Relaxed surfaces of TiPb3Mg4O12 (R3)

Miller indices refer to the conventional cell with roughly a = 5.3 Å, c = 28.2 Å. A slab's termination, or an adsorbate's site, needn't be the most stable one. Unless it was free, the lattice is the bulk crystal's, which may come from another functional.

A (11-20) slab (16 Mg, 48 O, 12 Pb and 4 Ti atoms), relaxed in r2SCAN+rVV10 with the first 31 atoms held:
80
Lattice="9.1724 0 0 3.0575 9.4405 0 0 0 24.8364" pbc="T T F"
O 9.044 0.826 10.413
O 5.949 5.659 10.418
Pb 4.586 0.044 11.116
Mg 1.529 1.778 11.116
Pb 7.644 2.44 11.116
Mg 4.586 4.194 11.116
Pb 10.701 4.848 11.116
Mg 7.644 6.509 11.116
Ti 4.586 7.107 11.116
Mg 10.701 8.786 11.116
O 2.946 3.228 11.809
O 6.142 7.898 11.869
O 9.393 3.228 11.997
O 9.046 7.898 12.041
O 3.157 7.898 12.087
O 6.006 3.228 12.191
O 4.51 5.659 12.646
O 7.553 0.826 12.681
O 1.748 0.826 12.903
O 7.886 5.659 12.933
O 4.458 0.826 13.061
O 10.535 5.659 13.066
Pb 9.172 0.044 13.764
Mg 6.115 1.778 13.764
Pb 3.057 2.44 13.764
Mg 9.172 4.194 13.764
Pb 6.115 4.848 13.764
Mg 3.057 6.509 13.764
Ti 9.172 7.107 13.764
Mg 6.115 8.786 13.764
O 7.532 3.228 14.457
O 7.459 0.655 7.359
O 4.349 5.417 7.4
O 1.731 0.672 7.629
O 4.408 0.919 7.71
O 7.861 5.713 7.729
O 10.402 5.743 7.817
Pb 9.067 0.143 8.423
Mg 6.137 1.611 8.447
Pb 3.097 2.326 8.432
Mg 9.126 4.228 8.391
Pb 6.021 4.954 8.431
Mg 3.036 6.352 8.506
Ti 9.262 6.884 8.639
Mg 6.132 8.87 8.557
O 7.518 3.201 9.029
O 4.863 3.205 9.291
O 4.441 7.828 9.341
O 10.763 7.849 9.268
O 1.44 3.244 9.373
O 7.731 7.938 9.456
O 2.947 0.847 10.09
O 9.055 5.61 10.069
O 6.351 0.825 10.289
O 3.288 5.616 10.325
O 10.777 7.845 14.47
O 4.823 3.193 14.604
O 4.464 7.919 14.556
O 7.74 7.858 14.603
O 1.389 3.205 14.8
O 6.492 0.725 15.426
O 9.115 5.696 15.44
O 3.037 0.942 15.482
O 3.391 5.537 15.566
O 9.073 0.766 15.823
O 5.975 5.504 15.907
Mg 7.591 6.775 16.331
Ti 4.576 7.187 16.282
Mg 10.755 8.591 16.34
Mg 1.476 1.888 16.441
Pb 7.513 2.398 16.404
Mg 4.547 3.952 16.428
Pb 1.553 4.771 16.384
Pb 4.719 0.294 16.561
O 6.1 7.987 16.954
O 2.783 3.351 17.226
O 3.148 7.673 17.152
O 8.946 8.156 17.213
O 5.568 2.399 17.319
O 9.218 3.176 17.27

A (11-20) slab (24 Mg, 72 O, 18 Pb and 6 Ti atoms), relaxed in r2SCAN+rVV10 with the first 46 atoms held:
120
Lattice="9.1724 0 0 3.0575 9.4405 0 0 0 30.1322" pbc="T T F"
O 9.393 3.228 11.997
O 9.046 7.898 12.041
O 3.157 7.898 12.087
O 6.006 3.228 12.191
O 4.51 5.659 12.646
O 7.553 0.826 12.681
O 1.748 0.826 12.903
O 7.886 5.659 12.933
O 4.458 0.826 13.061
O 10.535 5.659 13.066
Pb 9.172 0.044 13.764
Mg 6.115 1.778 13.764
Pb 3.057 2.44 13.764
Mg 9.172 4.194 13.764
Pb 6.115 4.848 13.764
Mg 3.057 6.509 13.764
Ti 9.172 7.107 13.764
Mg 6.115 8.786 13.764
O 7.532 3.228 14.457
O 10.728 7.898 14.517
O 4.807 3.228 14.645
O 4.46 7.898 14.688
O 7.743 7.898 14.735
O 1.42 3.228 14.839
O 2.966 0.826 15.329
O 9.096 5.659 15.294
O 6.334 0.826 15.551
O 3.3 5.659 15.581
O 9.044 0.826 15.709
O 5.949 5.659 15.713
Pb 4.586 0.044 16.412
Mg 1.529 1.778 16.412
Pb 7.644 2.44 16.412
Mg 4.586 4.194 16.412
Pb 10.701 4.848 16.412
Mg 7.644 6.509 16.412
Ti 4.586 7.107 16.412
Mg 10.701 8.786 16.412
O 2.946 3.228 17.104
O 6.142 7.898 17.164
O 9.393 3.228 17.293
O 9.046 7.898 17.336
O 3.157 7.898 17.383
O 6.006 3.228 17.486
O 4.51 5.659 17.941
O 7.553 0.826 17.977
O 7.426 0.792 7.303
O 4.405 5.574 7.383
O 1.685 0.642 7.639
O 4.357 0.915 7.695
O 7.885 5.766 7.755
O 10.413 5.764 7.86
Pb 8.989 0.212 8.392
Mg 6.076 1.655 8.411
Pb 3.055 2.307 8.44
Mg 9.136 4.259 8.402
Pb 6.026 5.024 8.436
Mg 3.04 6.397 8.523
Mg 6.103 8.86 8.567
Ti 9.261 6.881 8.7
O 7.498 3.262 9.003
O 4.846 3.238 9.223
O 10.789 7.925 9.235
O 1.417 3.234 9.363
O 4.466 7.826 9.382
O 7.712 7.945 9.483
O 2.943 0.841 10.094
O 9.081 5.643 10.129
O 6.335 0.849 10.251
O 3.283 5.611 10.318
O 9.023 0.895 10.402
O 5.943 5.65 10.462
Pb 7.615 2.472 11.045
Pb 4.596 0.037 11.12
Mg 1.508 1.74 11.131
Mg 4.611 4.177 11.07
Ti 4.597 7.117 11.101
Mg 10.731 8.814 11.126
Pb 1.568 4.795 11.169
Mg 7.583 6.543 11.173
O 2.955 3.188 11.77
O 6.13 7.906 11.895
O 1.721 0.847 18.265
O 7.865 5.639 18.277
O 4.418 0.835 18.36
O 10.504 5.609 18.384
Mg 6.1 1.781 19.012
Mg 9.122 4.179 19.05
Mg 3.033 6.492 19.038
Ti 9.134 7.121 19.025
Pb 9.128 0.058 19.137
Pb 3.013 2.459 19.06
Mg 6.127 8.803 19.067
Pb 6.069 4.862 19.156
O 7.484 3.266 19.779
O 10.753 7.847 19.761
O 4.79 3.184 19.917
O 4.449 7.924 19.857
O 7.724 7.864 19.896
O 1.341 3.204 20.118
O 6.468 0.745 20.706
O 3.013 0.969 20.798
O 3.375 5.526 20.838
O 9.09 5.727 20.769
O 9.041 0.761 21.18
O 5.945 5.512 21.266
Ti 4.548 7.187 21.582
Pb 7.478 2.401 21.715
Mg 4.499 3.946 21.749
Pb 10.698 4.795 21.672
Mg 7.573 6.81 21.651
Mg 10.713 8.575 21.65
Mg 1.446 1.909 21.766
Pb 4.698 0.337 21.866
O 6.061 8.005 22.251
O 3.102 7.64 22.448
O 2.736 3.382 22.548
O 8.908 8.194 22.525
O 5.527 2.393 22.631
O 9.172 3.185 22.583
